Relaxed structures from a DFT study of interstitial N at the 30° Shockley partial in Ge (Fd-3m)

They can include metastable forms and reference structures, such as a clean host or a free molecule. Learned potentials proposed many of the starting structures, and made any amorphous part.

The defect in the perfect supercell (Ge576N, net moment 1 μB), relaxed in r2SCAN:
577
Lattice="20.8635 -19.6703 0 20.8635 19.6703 0 0 0 16.0607" pbc="T T T"
Ge 20.873 -17.198 0.008
Ge 23.189 -16.384 0.003
Ge 16.227 -13.927 0.008
Ge 23.181 -13.927 -0.001
Ge 18.545 -13.109 0.003
Ge 11.59 -10.655 0.005
Ge 18.542 -10.652 0
Ge 13.907 -9.834 0.003
Ge 13.908 -7.376 0.001
Ge 9.274 -6.556 0.003
Ge 9.277 -4.097 0.002
Ge 23.183 -4.098 -0.001
Ge 30.143 -4.098 0.009
Ge 4.645 -3.276 0.006
Ge 11.594 -3.276 -0.001
Ge 25.503 -3.281 0.003
Ge 4.643 -0.817 0.005
Ge 25.504 -0.822 0.004
Ge 32.45 -0.764 0.05
Ge 39.435 -0.791 0.021
Ge 0.021 0.017 0.013
Ge 6.961 0.004 0.001
Ge 27.823 -0.005 0.009
Ge 34.783 0.017 0.03
Ge 27.821 2.454 0.008
Ge 34.776 2.472 0.018
Ge 23.184 3.279 0.001
Ge 30.14 3.273 0.013
Ge 37.095 3.287 0.012
Ge 23.183 5.737 -0.001
Ge 30.137 5.733 0.009
Ge 25.501 6.555 0.004
Ge 32.454 6.556 0.009
Ge 25.501 9.014 0.003
Ge 20.863 9.84 -0.002
Ge 27.819 9.834 0.005
Ge 20.867 12.298 0.003
Ge 27.821 12.293 0.004
Ge 13.941 12.625 0.039
Ge 23.187 13.116 0.004
Ge 16.317 13.172 0.039
Ge 23.191 15.575 0.01
Ge 18.611 16.428 0.038
Ge 37.177 -4.049 0.053
Ge 32.429 -3.202 0.147
Ge 15.023 9.13 1.907
Ge 19.708 -16.386 2.015
Ge 19.703 -13.928 2.011
Ge 26.66 -13.929 2.001
Ge 15.067 -13.109 2.015
Ge 22.021 -13.11 2.007
Ge 15.066 -10.652 2.011
Ge 22.018 -10.652 2.005
Ge 28.975 -10.649 1.993
Ge 10.431 -9.836 2.013
Ge 17.383 -9.832 2.008
Ge 24.335 -9.834 2.001
Ge 31.293 -9.825 1.986
Ge 10.432 -7.377 2.01
Ge 17.383 -7.374 2.006
Ge 24.335 -7.376 1.999
Ge 31.3 -7.368 1.997
Ge 12.748 -6.555 2.008
Ge 19.699 -6.554 2.003
Ge 26.654 -6.558 1.993
Ge 5.803 -4.098 2.014
Ge 12.753 -4.097 2.006
Ge 19.706 -4.096 2.003
Ge 26.661 -4.099 2.013
Ge 8.12 -3.276 2.01
Ge 15.07 -3.275 2.004
Ge 22.024 -3.276 2.006
Ge 28.982 -3.283 2.021
Ge 35.945 -3.26 2.039
Ge 1.174 -0.811 2.02
Ge 8.119 -0.817 2.008
Ge 15.07 -0.816 2.001
Ge 22.025 -0.818 2.006
Ge 28.981 -0.821 2.02
Ge 35.941 -0.804 2.035
Ge 3.489 0.006 2.014
Ge 10.437 0.007 2.003
Ge 17.387 0.006 2
Ge 24.344 -0.001 2.01
Ge 38.26 0.012 2.026
Ge 3.484 2.464 2.01
Ge 10.436 2.467 1.999
Ge 17.387 2.466 1.993
Ge 24.344 2.458 2.009
Ge 31.291 2.479 2.036
Ge 38.254 2.468 2.021
Ge 5.801 3.283 2.005
Ge 12.753 3.294 1.993
Ge 19.705 3.284 2.002
Ge 26.662 3.275 2.015
Ge 33.614 3.286 2.026
Ge 19.704 5.743 1.998
Ge 26.661 5.734 2.013
Ge 33.613 5.742 2.019
Ge 12.75 5.757 1.984
Ge 8.114 6.563 1.996
Ge 15.048 6.636 1.954
Ge 22.023 6.558 2.006
Ge 28.978 6.554 2.017
Ge 22.024 9.017 2.005
Ge 28.978 9.013 2.013
Ge 24.343 9.835 2.011
Ge 17.378 9.856 1.992
Ge 17.429 12.309 2.037
Ge 24.347 12.294 2.012
Ge 19.739 13.127 2.025
Ge 26.664 13.113 2.012
Ge 19.742 15.585 2.039
Ge 22.052 16.401 2.027
Ge 33.597 -6.499 2.077
Ge 33.609 -4.05 2.118
Ge 31.289 0.029 2.055
Ge 20.867 -17.207 4.022
Ge 23.185 -16.389 4.017
Ge 16.226 -13.929 4.023
Ge 23.181 -13.931 4.014
Ge 18.543 -13.11 4.019
Ge 25.499 -13.111 4.009
Ge 11.589 -10.654 4.022
Ge 18.541 -10.652 4.016
Ge 25.496 -10.653 4.007
Ge 13.906 -9.833 4.019
Ge 20.858 -9.832 4.012
Ge 27.814 -9.832 4.002
Ge 13.905 -7.375 4.015
Ge 20.858 -7.374 4.01
Ge 27.811 -7.373 4.002
Ge 9.275 -6.557 4.019
Ge 16.221 -6.554 4.011
Ge 23.176 -6.555 4.007
Ge 30.129 -6.551 4.001
Ge 9.277 -4.098 4.017
Ge 16.229 -4.096 4.012
Ge 23.182 -4.096 4.015
Ge 30.14 -4.092 4.035
Ge 37.102 -4.088 4.041
Ge 4.652 -3.276 4.025
Ge 11.594 -3.276 4.014
Ge 18.547 -3.276 4.01
Ge 25.501 -3.279 4.02
Ge 4.645 -0.817 4.021
Ge 11.595 -0.816 4.01
Ge 18.549 -0.818 4.005
Ge 25.502 -0.82 4.021
Ge 39.417 -0.813 4.032
Ge 0.008 0.005 4.026
Ge 6.962 0.003 4.016
Ge 13.912 0.007 4.006
Ge 20.866 0.003 4.012
Ge 27.821 -0.003 4.029
Ge 34.776 0.01 4.043
Ge 6.959 2.462 4.012
Ge 13.91 2.467 3.999
Ge 20.866 2.462 4.01
Ge 27.82 2.456 4.026
Ge 34.774 2.466 4.034
Ge 9.276 3.283 4.008
Ge 16.221 3.305 3.986
Ge 23.185 3.278 4.016
Ge 30.133 3.286 4.043
Ge 37.092 3.284 4.028
Ge 9.274 5.742 4.003
Ge 23.184 5.737 4.014
Ge 30.134 5.742 4.032
Ge 16.214 5.775 3.965
Ge 11.591 6.565 3.996
Ge 18.542 6.565 4.002
Ge 25.503 6.554 4.021
Ge 32.453 6.559 4.027
Ge 11.591 9.023 3.991
Ge 18.539 9.023 4
Ge 25.502 9.013 4.019
Ge 20.862 9.839 4.01
Ge 27.82 9.831 4.022
Ge 13.907 9.85 3.979
Ge 13.92 12.304 4.019
Ge 20.887 12.296 4.027
Ge 27.822 12.291 4.021
Ge 16.239 13.125 4.027
Ge 23.2 13.116 4.026
Ge 23.202 15.574 4.031
Ge 18.558 16.399 4.035
Ge 32.449 -3.245 4.107
Ge 32.452 -0.795 4.061
Ge 19.705 -16.39 6.029
Ge 19.702 -13.932 6.025
Ge 26.657 -13.933 6.016
Ge 15.065 -13.112 6.03
Ge 22.019 -13.112 6.021
Ge 15.064 -10.654 6.026
Ge 22.016 -10.654 6.018
Ge 28.973 -10.655 6.008
Ge 10.431 -9.836 6.03
Ge 17.38 -9.833 6.022
Ge 24.334 -9.834 6.014
Ge 10.432 -7.377 6.027
Ge 17.378 -7.374 6.018
Ge 24.331 -7.376 6.014
Ge 31.29 -7.378 6.003
Ge 12.749 -6.556 6.024
Ge 19.692 -6.553 6.014
Ge 26.65 -6.556 6.01
Ge 33.606 -6.549 5.991
Ge 5.806 -4.099 6.031
Ge 12.752 -4.097 6.021
Ge 19.705 -4.094 6.02
Ge 26.659 -4.098 6.03
Ge 8.121 -3.278 6.026
Ge 15.07 -3.275 6.018
Ge 22.025 -3.275 6.023
Ge 28.978 -3.279 6.043
Ge 1.165 -0.818 6.032
Ge 8.119 -0.82 6.023
Ge 15.07 -0.817 6.014
Ge 22.025 -0.817 6.022
Ge 28.98 -0.821 6.04
Ge 35.934 -0.817 6.047
Ge 3.482 0.001 6.027
Ge 10.436 0.001 6.019
Ge 17.387 0.007 6.007
Ge 24.345 -0.001 6.029
Ge 38.253 0.002 6.039
Ge 3.479 2.459 6.024
Ge 10.434 2.459 6.014
Ge 17.386 2.466 5.994
Ge 24.343 2.458 6.027
Ge 38.251 2.461 6.034
Ge 5.797 3.279 6.019
Ge 12.752 3.279 6.009
Ge 19.705 3.282 6.015
Ge 26.663 3.273 6.036
Ge 33.613 3.279 6.042
Ge 12.751 5.737 6.001
Ge 19.703 5.741 6.011
Ge 26.66 5.732 6.031
Ge 33.611 5.738 6.035
Ge 8.112 6.557 6.011
Ge 15.071 6.552 5.993
Ge 22.023 6.557 6.019
Ge 28.978 6.553 6.041
Ge 15.073 9.006 5.977
Ge 22.022 9.015 6.019
Ge 28.977 9.012 6.034
Ge 10.428 9.835 6
Ge 17.387 9.837 6.012
Ge 24.342 9.833 6.025
Ge 17.399 12.296 6.028
Ge 24.351 12.292 6.032
Ge 19.716 13.115 6.027
Ge 26.667 13.113 6.03
Ge 19.714 15.574 6.039
Ge 22.031 16.394 6.034
Ge 33.618 -4.093 6.09
Ge 35.937 -3.275 6.05
Ge 31.295 0.006 6.069
Ge 31.294 2.462 6.052
Ge 13.919 12.268 7.94
Ge 20.863 -17.213 8.036
Ge 23.18 -16.393 8.031
Ge 16.223 -13.935 8.037
Ge 23.177 -13.935 8.028
Ge 18.54 -13.114 8.033
Ge 25.494 -13.116 8.023
Ge 11.589 -10.656 8.037
Ge 18.538 -10.655 8.029
Ge 25.49 -10.658 8.02
Ge 13.906 -9.834 8.034
Ge 20.853 -9.835 8.024
Ge 27.807 -9.839 8.014
Ge 13.907 -7.375 8.032
Ge 20.844 -7.376 8.019
Ge 27.803 -7.381 8.014
Ge 9.276 -6.557 8.035
Ge 16.224 -6.553 8.028
Ge 23.155 -6.555 8.011
Ge 30.124 -6.564 8.012
Ge 9.278 -4.099 8.033
Ge 16.227 -4.094 8.027
Ge 23.185 -4.097 8.032
Ge 30.141 -4.107 8.049
Ge 4.642 -3.28 8.036
Ge 11.595 -3.279 8.03
Ge 18.544 -3.27 8.025
Ge 25.508 -3.279 8.042
Ge 4.64 -0.821 8.034
Ge 11.594 -0.822 8.026
Ge 18.544 -0.81 8.022
Ge 25.505 -0.821 8.039
Ge 39.411 -0.821 8.045
Ge 0.002 -0.001 8.039
Ge 6.957 -0.002 8.03
Ge 13.911 -0.002 8.022
Ge 20.864 0.004 8.028
Ge 6.955 2.456 8.026
Ge 13.911 2.455 8.015
Ge 20.862 2.462 8.026
Ge 27.823 2.45 8.046
Ge 34.772 2.454 8.048
Ge 9.273 3.275 8.021
Ge 16.233 3.264 8.008
Ge 23.181 3.279 8.032
Ge 37.089 3.277 8.042
Ge 9.27 5.732 8.016
Ge 16.237 5.714 7.992
Ge 23.18 5.737 8.03
Ge 11.589 6.549 8.009
Ge 18.547 6.556 8.02
Ge 25.499 6.554 8.036
Ge 32.453 6.555 8.043
Ge 11.588 9.005 8.001
Ge 18.547 9.016 8.02
Ge 25.499 9.013 8.034
Ge 13.911 9.814 7.979
Ge 20.865 9.834 8.027
Ge 27.817 9.834 8.038
Ge 20.867 12.293 8.036
Ge 27.823 12.292 8.038
Ge 16.229 13.11 8.028
Ge 23.186 13.113 8.037
Ge 23.188 15.571 8.04
Ge 18.551 16.39 8.047
Ge 37.096 -4.101 8.052
Ge 32.461 -3.292 8.11
Ge 32.457 -0.833 8.074
Ge 27.827 -0.01 8.053
Ge 34.773 -0.005 8.057
Ge 30.143 3.263 8.066
Ge 30.138 5.726 8.051
Ge 33.619 -6.607 9.911
Ge 19.701 -16.395 10.044
Ge 19.698 -13.937 10.04
Ge 26.651 -13.941 10.03
Ge 15.065 -13.115 10.045
Ge 22.014 -13.117 10.035
Ge 15.064 -10.656 10.041
Ge 22.009 -10.659 10.031
Ge 28.961 -10.667 10.019
Ge 10.431 -9.835 10.044
Ge 17.381 -9.834 10.037
Ge 24.323 -9.84 10.024
Ge 10.433 -7.377 10.043
Ge 17.381 -7.375 10.036
Ge 24.299 -7.381 10.014
Ge 31.28 -7.396 10.011
Ge 12.75 -6.555 10.04
Ge 19.697 -6.553 10.033
Ge 26.603 -6.561 9.997
Ge 5.8 -4.1 10.043
Ge 12.753 -4.097 10.038
Ge 19.702 -4.093 10.034
Ge 8.117 -3.28 10.04
Ge 15.07 -3.275 10.036
Ge 22.022 -3.276 10.037
Ge 1.162 -0.822 10.046
Ge 8.116 -0.823 10.037
Ge 15.07 -0.817 10.033
Ge 22.023 -0.817 10.037
Ge 3.479 -0.003 10.041
Ge 10.433 -0.005 10.033
Ge 17.387 0.006 10.034
Ge 24.343 -0.001 10.044
Ge 3.476 2.455 10.038
Ge 10.431 2.451 10.028
Ge 17.385 2.464 10.03
Ge 24.341 2.458 10.041
Ge 38.248 2.454 10.049
Ge 5.793 3.273 10.034
Ge 12.749 3.268 10.023
Ge 19.704 3.282 10.034
Ge 26.66 3.274 10.049
Ge 12.749 5.723 10.014
Ge 19.703 5.74 10.032
Ge 26.659 5.734 10.045
Ge 33.611 5.732 10.049
Ge 8.105 6.546 10.023
Ge 15.076 6.515 9.994
Ge 22.022 6.558 10.038
Ge 15.085 8.957 9.964
Ge 22.022 9.016 10.038
Ge 28.977 9.013 10.046
Ge 10.416 9.819 10.004
Ge 17.384 9.831 10.027
Ge 24.341 9.834 10.042
Ge 17.378 12.293 10.046
Ge 24.344 12.292 10.044
Ge 19.701 13.111 10.041
Ge 26.661 13.113 10.044
Ge 22.027 16.39 10.047
Ge 33.628 -4.158 10.107
Ge 26.673 -4.104 10.051
Ge 29.008 -3.299 10.076
Ge 35.929 -3.288 10.059
Ge 28.993 -0.838 10.061
Ge 35.931 -0.828 10.065
Ge 31.325 -0.054 10.111
Ge 38.248 -0.005 10.053
Ge 31.307 2.42 10.075
Ge 33.613 3.271 10.057
Ge 28.977 6.555 10.05
Ge 19.71 15.57 10.052
Ge 13.951 12.152 11.823
Ge 23.177 -16.399 12.046
Ge 23.17 -13.942 12.042
Ge 18.541 -13.114 12.048
Ge 25.485 -13.128 12.037
Ge 18.54 -10.655 12.045
Ge 25.472 -10.672 12.031
Ge 27.782 -9.86 12.021
Ge 13.907 -9.835 12.049
Ge 20.857 -9.834 12.041
Ge 13.908 -7.376 12.047
Ge 20.855 -7.375 12.041
Ge 27.717 -7.406 11.993
Ge 9.274 -6.556 12.049
Ge 16.224 -6.555 12.044
Ge 23.172 -6.557 12.039
Ge 30.008 -6.608 11.977
Ge 9.276 -4.098 12.048
Ge 16.228 -4.096 12.043
Ge 23.182 -4.098 12.044
Ge 11.594 -3.277 12.045
Ge 18.545 -3.275 12.043
Ge 25.502 -3.281 12.05
Ge 4.639 -0.823 12.049
Ge 11.593 -0.818 12.043
Ge 18.546 -0.815 12.041
Ge 6.956 -0.005 12.044
Ge 13.911 0.003 12.041
Ge 20.864 0.003 12.044
Ge 6.951 2.451 12.041
Ge 13.909 2.462 12.036
Ge 20.863 2.461 12.043
Ge 9.269 3.267 12.035
Ge 16.225 3.289 12.038
Ge 23.182 3.279 12.048
Ge 9.262 5.721 12.03
Ge 23.181 5.738 12.046
Ge 16.222 5.75 12.033
Ge 11.582 6.533 12.02
Ge 18.543 6.562 12.039
Ge 11.572 8.984 12.004
Ge 18.542 9.02 12.039
Ge 25.5 9.014 12.05
Ge 13.916 9.729 11.961
Ge 20.862 9.838 12.045
Ge 20.865 12.296 12.049
Ge 20.861 -17.216 12.051
Ge 16.224 -13.936 12.052
Ge 11.59 -10.656 12.051
Ge 30.168 -4.159 12.086
Ge 37.09 -4.1 12.065
Ge 4.642 -3.28 12.05
Ge 32.487 -0.959 12.118
Ge 25.504 -0.822 12.051
Ge 39.41 -0.822 12.059
Ge 0.001 -0.004 12.054
Ge 27.825 -0.008 12.059
Ge 34.765 -0.016 12.072
Ge 34.77 2.446 12.062
Ge 27.822 2.451 12.056
Ge 30.14 3.271 12.063
Ge 37.089 3.274 12.057
Ge 30.137 5.731 12.056
Ge 25.5 6.555 12.051
Ge 32.453 6.555 12.055
Ge 27.818 9.834 12.052
Ge 27.82 12.293 12.051
Ge 16.21 13.109 12.057
Ge 23.184 13.113 12.05
Ge 23.189 15.572 12.053
Ge 18.549 16.386 12.062
Ge 32.559 -3.509 12.246
Ge 33.209 -6.618 13.352
Ge 26.634 -13.959 14.046
Ge 22.017 -10.652 14.049
Ge 28.917 -10.711 14.028
Ge 24.334 -9.835 14.045
Ge 31.074 -7.511 13.971
Ge 24.33 -7.377 14.049
Ge 19.699 -6.555 14.049
Ge 26.646 -6.561 14.04
Ge 15.07 -0.816 14.048
Ge 17.386 0.007 14.048
Ge 10.433 2.461 14.046
Ge 17.385 2.467 14.045
Ge 5.785 3.26 14.05
Ge 12.75 3.284 14.043
Ge 19.704 3.283 14.05
Ge 12.747 5.744 14.036
Ge 19.703 5.742 14.048
Ge 8.083 6.516 14.037
Ge 15.057 6.583 14.041
Ge 15.051 9.051 14.027
Ge 10.365 9.735 14.013
Ge 17.379 9.845 14.044
Ge 19.716 -16.378 14.06
Ge 19.707 -13.923 14.056
Ge 15.066 -13.113 14.059
Ge 22.023 -13.108 14.051
Ge 15.066 -10.655 14.056
Ge 10.431 -9.835 14.058
Ge 17.383 -9.834 14.053
Ge 10.433 -7.377 14.056
Ge 17.382 -7.375 14.052
Ge 12.75 -6.555 14.054
Ge 5.801 -4.098 14.058
Ge 12.752 -4.097 14.053
Ge 19.705 -4.096 14.05
Ge 26.662 -4.102 14.057
Ge 8.118 -3.277 14.056
Ge 15.069 -3.275 14.051
Ge 22.023 -3.277 14.052
Ge 28.984 -3.288 14.059
Ge 36.06 -3.2 14.109
Ge 1.162 -0.821 14.062
Ge 8.117 -0.819 14.053
Ge 22.024 -0.819 14.052
Ge 28.988 -0.828 14.066
Ge 35.967 -0.762 14.079
Ge 3.478 -0.006 14.057
Ge 10.435 0.002 14.05
Ge 24.343 -0.001 14.056
Ge 31.31 -0.016 14.068
Ge 38.282 0.031 14.072
Ge 3.47 2.449 14.055
Ge 31.301 2.446 14.066
Ge 24.343 2.457 14.056
Ge 38.265 2.481 14.065
Ge 26.662 3.275 14.061
Ge 33.614 3.276 14.067
Ge 26.66 5.734 14.059
Ge 33.613 5.735 14.062
Ge 22.022 6.559 14.053
Ge 28.978 6.554 14.062
Ge 22.022 9.018 14.052
Ge 28.978 9.013 14.059
Ge 24.341 9.835 14.056
Ge 17.384 12.302 14.063
Ge 24.344 12.294 14.057
Ge 19.704 13.12 14.056
Ge 26.662 13.114 14.058
Ge 19.715 15.578 14.07
Ge 22.032 16.392 14.062
Ge 33.818 -4.075 14.418
N 34.068 -5.904 14.812
Ge 13.849 10.058 15.939
Ge 27.811 -9.838 16.046
Ge 27.82 -7.376 16.046
Ge 30.145 -6.56 16.044
Ge 9.275 5.751 16.046
Ge 16.221 5.756 16.041
Ge 11.596 6.586 16.039
Ge 11.589 9.055 16.025
Ge 25.498 -13.112 16.055
Ge 25.493 -10.653 16.053
Ge 20.859 -9.833 16.058
Ge 20.857 -7.375 16.057
Ge 16.225 -6.555 16.059
Ge 23.173 -6.556 16.056
Ge 16.228 -4.096 16.058
Ge 18.546 -3.275 16.057
Ge 11.594 -0.817 16.057
Ge 18.547 -0.816 16.055
Ge 13.911 0.005 16.055
Ge 20.865 0.003 16.059
Ge 6.959 2.463 16.058
Ge 13.91 2.464 16.05
Ge 20.865 2.461 16.057
Ge 9.278 3.289 16.053
Ge 16.224 3.293 16.05
Ge 18.542 6.567 16.053
Ge 18.542 9.026 16.053
